Relaxed crystal structures

Li4CrO4 (Cmcm), relaxed in r2SCAN:
{"group": "Cmcm", "cell": {"a": 7.795, "b": 7.31, "c": 6.054}, "sites": [["Li", "8e", 0.1606, 0, 0], ["Li", "8g", 0.1476, 0.2736, 0.25], ["Cr", "4c", 0, 0.6604, 0.25], ["O", "8f", 0, 0.204, 0.5053], ["O", "8g", 0.1968, 0.5375, 0.25]]}

LiCrSe2 (Pnnm), relaxed in r2SCAN:
{"group": "Pnnm", "cell": {"a": 6.021, "b": 6.307, "c": 3.721}, "sites": [["Cr", "2a", 0, 0, 0], ["Li", "2d", 0, 0.5, 0.5], ["Se", "4g", 0.2663, 0.3366, 0]]}

Li2CrVO4 (P4122), relaxed in r2SCAN:
{"group": "P4_122", "cell": {"a": 5.831, "c": 8.149}, "sites": [["Cr", "4a", 0, 0.2545, 0], ["V", "4b", 0.5, 0.2623, 0], ["Li", "4a", 0, 0.7565, 0], ["Li", "4b", 0.5, 0.7627, 0], ["O", "8d", 0.2481, 0.0193, -0.0075], ["O", "8d", 0.2459, 0.4948, -0.0048]]}

Li2NiCrO4 (Imma), relaxed in r2SCAN:
{"group": "Imma", "cell": {"a": 5.722, "b": 5.76, "c": 8.255}, "sites": [["Li", "4a", 0, 0, 0], ["Li", "4c", 0.25, 0.25, 0.25], ["Ni", "4d", 0.25, 0.25, 0.75], ["Cr", "4b", 0, 0, 0.5], ["O", "8h", 0, 0.0206, 0.7348], ["O", "8i", 0.2348, 0.25, 0.4969]]}

LiCrO2 (Fd-3m), relaxed in r2SCAN:
{"group": "Fd-3m", "origin": 2, "cell": {"a": 8.209}, "sites": [["Li", "16c", 0, 0, 0], ["Cr", "16d", 0.5, 0.5, 0.5], ["O", "32e", 0.2573, 0.2573, 0.2573]]}

Li2FeCrO4 (P-4m2), relaxed in r2SCAN:
{"group": "P-4m2", "cell": {"a": 5.851, "c": 8.252}, "sites": [["Cr", "4j", 0.2479, 0, 0.126], ["Fe", "4k", 0.2494, 0.5, 0.628], ["Li", "4k", 0.2467, 0.5, 0.1237], ["Li", "4j", 0.2507, 0, 0.6243], ["O", "4j", 0.2333, 0, 0.8841], ["O", "4k", 0.2304, 0.5, 0.8725], ["O", "4j", 0.2589, 0, 0.3658], ["O", "4k", 0.2619, 0.5, 0.3801]]}

Li5Cr2RuO8 (C2), relaxed in r2SCAN:
{"group": "C2", "cell": {"a": 9.973, "b": 5.698, "c": 10.147, "beta": 108.93}, "sites": [["Li", "2a", 0, 0, 0], ["Li", "2a", 0, 0.4611, 0], ["Li", "2b", 0, 0.4588, 0.5], ["Li", "2b", 0, 0.9846, 0.5], ["Li", "4c", 0.002, 0.2209, 0.2507], ["Li", "4c", 0.2456, 0.2247, 0.4962], ["Li", "4c", 0.2469, 0.2313, 0.0038], ["Cr", "4c", 0.0013, 0.7199, 0.2491], ["Cr", "4c", 0.2478, 0.469, 0.7504], ["Ru", "4c", 0.2443, 0.4934, 0.2493], ["O", "4c", 0.1212, 0.7389, 0.1268], ["O", "4c", 0.1232, 0.4837, 0.3695], ["O", "4c", 0.1243, 0.4819, 0.8662], ["O", "4c", 0.1262, 0.9594, 0.3617], ["O", "4c", 0.1268, 0.9691, 0.8607], ["O", "4c", 0.1299, 0.2294, 0.629], ["O", "4c", 0.1319, 0.7305, 0.6403], ["O", "4c", 0.1365, 0.2302, 0.1375]]}

Li2CrTiO4 (Imma), relaxed in r2SCAN:
{"group": "Imma", "cell": {"a": 5.838, "b": 5.889, "c": 8.241}, "sites": [["Li", "4a", 0, 0, 0], ["Li", "4c", 0.25, 0.25, 0.25], ["Cr", "4b", 0, 0, 0.5], ["Ti", "4d", 0.25, 0.25, 0.75], ["O", "8h", 0, 0.0099, 0.744], ["O", "8i", 0.2336, 0.25, 0.5047]]}

Li2CoCrO4 (Imma), relaxed in r2SCANh:
{"group": "Imma", "cell": {"a": 5.69, "b": 5.72, "c": 8.076}, "sites": [["Li", "4a", 0, 0, 0], ["Li", "4c", 0.25, 0.25, 0.25], ["Cr", "4b", 0, 0, 0.5], ["Co", "4d", 0.25, 0.25, 0.75], ["O", "8h", 0, 0.023, 0.7437], ["O", "8i", 0.2386, 0.25, 0.5111]]}

Li2CuCrO4 (Imma), relaxed in r2SCAN:
{"group": "Imma", "cell": {"a": 5.796, "b": 5.811, "c": 8.202}, "sites": [["Li", "4a", 0, 0, 0], ["Li", "4c", 0.25, 0.25, 0.25], ["Cu", "4b", 0, 0, 0.5], ["Cr", "4d", 0.25, 0.25, 0.75], ["O", "8h", 0, 0.0193, 0.7452], ["O", "8i", 0.2383, 0.25, 0.5114]]}

Li2MnCrO4 (C2/c), relaxed in HSE06:
{"group": "C2/c", "cell": {"a": 8.042, "b": 8.129, "c": 5.862, "beta": 132.14}, "sites": [["Cr", "4a", 0, 0, 0], ["Mn", "4d", 0.25, 0.25, 0.5], ["Li", "4b", 0, 0.5, 0], ["Li", "4c", 0.25, 0.25, 0], ["O", "8f", 0.7722, 0.0115, 0.0378], ["O", "8f", 0.9798, 0.2431, 0.987]]}
